Relaxed point defects in Pt5Ni2Pd3 (P4/mmm)

Each is one defect in a periodic cell, named by the atoms that it adds and removes. Nearby atoms may have rearranged, and its site needn't be the most stable one. Unless it was free, the lattice is the bulk crystal's, which may come from another functional.

One interstitial H atom (HNi10Pd15Pt25, net moment 23.7 μB), relaxed in r2SCAN with the lattice free:
51
Lattice="5.4944 -2.7472 0 2.7472 5.4944 0 0 0 19.0492" pbc="T T T"
Ni 4.124 -1.368 1.754
Ni 1.377 1.378 1.754
Ni 4.123 1.379 1.755
Ni 6.87 1.379 1.754
Ni 4.123 4.125 1.754
Pt 0.003 0.005 3.474
Pt 2.75 0.006 3.471
Pt 5.497 0.005 3.471
Pt 2.75 2.753 3.471
Pt 5.497 2.752 3.471
Pt 4.122 -1.368 5.511
Pt 1.376 1.38 5.511
Pt 4.123 1.379 5.509
Pt 6.87 1.378 5.511
Pt 4.124 4.126 5.511
Pd 0.003 0.005 7.499
Pd 2.76 0.003 7.509
Pd 5.499 0.015 7.509
Pd 2.748 2.742 7.509
Pd 5.487 2.754 7.509
Pd 4.113 -1.35 9.514
H 0.003 0.005 9.514
Pd 1.395 1.389 9.514
Pd 4.123 1.379 9.514
Pd 6.852 1.369 9.514
Pd 4.133 4.107 9.514
Pd 0.003 0.005 11.53
Pd 2.76 0.003 11.52
Pd 5.499 0.015 11.52
Pd 2.748 2.742 11.52
Pd 5.487 2.754 11.52
Pt 4.122 -1.368 13.518
Pt 1.376 1.38 13.518
Pt 4.123 1.379 13.52
Pt 6.87 1.378 13.518
Pt 4.124 4.126 13.518
Pt 0.003 0.005 15.555
Pt 2.75 0.006 15.558
Pt 5.497 0.005 15.558
Pt 2.75 2.753 15.558
Pt 5.497 2.752 15.558
Ni 4.124 -1.368 17.275
Ni 1.377 1.378 17.275
Ni 4.123 1.379 17.274
Ni 6.87 1.379 17.275
Ni 4.123 4.125 17.275
Pt 0.003 0.005 19.039
Pt 2.749 0.005 19.039
Pt 5.497 0.005 19.039
Pt 2.75 2.753 19.039
Pt 5.497 2.752 19.039
